Relaxed surfaces of MgCdSe2 (P-4m2)

Miller indices refer to the conventional cell with roughly a = 4.3 Å, c = 6.1 Å. A slab's termination, or an adsorbate's site, needn't be the most stable one. Unless it was free, the lattice is the bulk crystal's, which may come from another functional.

A (100) slab (4 Cd, 4 Mg and 8 Se atoms), relaxed in r2SCAN+rVV10 with the first 8 atoms held:
16
Lattice="4.2623 0 0 0 5.9813 0 0 0 29.2982" pbc="T T F"
Cd 2.131 2.991 11.452
Se 0 4.553 11.452
Mg 0 0 13.584
Se 2.131 1.429 13.584
Cd 2.131 2.991 15.715
Se 0 4.553 15.715
Mg 0 0 17.846
Se 2.131 1.429 17.846
Se 0 4.661 7.054
Cd 2.131 3.387 7.693
Se 2.131 1.391 9.346
Mg 0 5.946 9.254
Se 0 4.519 19.953
Cd 2.131 2.93 20.066
Mg 0 0.377 21.687
Se 2.131 1.54 22.293

A (112) slab (7 Cd, 7 Mg and 14 Se atoms), relaxed in r2SCAN+rVV10:
28
Lattice="6.0279 0 0 0 8.4918 0 0 0 27.2118" pbc="T T F"
Se 1.503 8.432 7.006
Se 1.4 4.273 7.119
Cd 2.655 2.121 7.728
Mg 2.694 6.335 7.678
Cd 0.121 8.465 9.232
Mg 0.06 4.219 9.279
Se 4.599 6.309 9.329
Se 4.607 2.125 9.449
Se 1.57 4.149 11.398
Se 1.559 0.003 11.5
Mg 3.09 2.072 11.524
Cd 3.08 6.328 11.505
Se 4.612 2.019 13.572
Cd 0.112 4.18 13.606
Se 4.612 6.341 13.639
Mg 0.082 8.426 13.606
Cd 3.08 2.033 15.707
Mg 3.09 6.289 15.688
Se 1.559 8.357 15.711
Se 1.57 4.211 15.814
Se 4.607 6.235 17.763
Se 4.599 2.051 17.883
Mg 0.06 4.142 17.933
Cd 0.121 8.387 17.979
Mg 2.694 2.025 19.533
Cd 2.655 6.239 19.484
Se 1.4 4.087 20.093
Se 1.503 8.42 20.205

A (001) slab (6 Cd, 6 Mg and 12 Se atoms), relaxed in r2SCAN+rVV10:
24
Lattice="6.0279 0 0 0 6.0279 0 0 0 32.324" pbc="T T F"
Cd 3.014 0 8.513
Se 4.736 1.722 8.704
Se 1.292 4.306 8.704
Mg 0 0 10.168
Mg 3.014 3.014 10.168
Se 1.541 1.473 11.611
Se 4.487 4.555 11.611
Cd 0 3.014 13.11
Cd 3.014 0 13.233
Se 4.545 1.531 14.733
Se 1.482 4.496 14.733
Mg 0 0 16.162
Mg 3.014 3.014 16.162
Se 1.531 1.482 17.591
Se 4.496 4.545 17.591
Cd 0 3.014 19.091
Cd 3.014 0 19.214
Se 4.555 1.541 20.713
Se 1.473 4.487 20.713
Mg 0 0 22.156
Mg 3.014 3.014 22.156
Se 1.722 1.292 23.62
Se 4.306 4.736 23.62
Cd 0 3.014 23.811

A (113) slab (14 Cd, 14 Mg and 28 Se atoms), relaxed in r2SCAN+rVV10 with the first 22 atoms held:
56
Lattice="11.2523 0 0 -3.2291 11.6152 0 0 0 26.02" pbc="T T F"
Se 7.975 0.653 10.876
Se 6.361 6.461 10.876
Cd 8.806 5.576 11.347
Cd 7.191 11.384 11.347
Se 0.805 1.788 11.818
Se -0.809 7.596 11.818
Mg 3.179 0.884 12.179
Mg 1.565 6.692 12.179
Se 4.746 2.884 12.539
Se 3.132 8.691 12.539
Cd 7.191 1.999 13.01
Cd 5.576 7.807 13.01
Se 8.829 4.019 13.481
Se 7.214 9.826 13.481
Mg -0.05 3.114 13.841
Mg -1.664 8.922 13.841
Se 1.517 5.114 14.202
Se -0.097 10.922 14.202
Cd 3.962 4.23 14.673
Cd 2.347 10.037 14.673
Se 7.214 0.441 15.144
Se 5.599 6.249 15.144
Se -0.244 8.464 7.28
Se 1.647 1.625 7.56
Se 3.847 9.203 8.297
Mg -1.114 10.809 8.27
Se 5.739 3.553 8.38
Cd 1.866 7.557 8.496
Cd 4 1.754 8.57
Se 9.652 4.449 9.108
Mg 5.94 8.323 9.229
Se 7.874 9.907 9.218
Mg 7.872 2.702 9.348
Cd -1.553 7.926 9.378
Cd 0.703 3.187 9.505
Se 2.273 5.421 10.036
Se 0.719 11.197 10.131
Mg 4.689 4.545 10.486
Mg 3.095 10.307 10.459
Mg 6.423 11.329 15.529
Mg 8.009 5.392 15.559
Se -1.699 7.417 15.894
Se 0.033 1.677 15.997
Cd 2.548 0.581 16.517
Mg 6.326 2.257 16.719
Cd 1.957 5.689 16.676
Mg 4.925 8.076 16.734
Se 2.465 8.352 16.76
Se 3.883 2.845 16.926
Cd -0.865 3.658 17.529
Cd 8.502 9.327 17.46
Se 7.834 3.998 17.666
Mg 0.096 7.986 17.737
Se 6.1 10.005 17.701
Se -0.643 10.357 18.459
Se 0.497 5.524 18.735
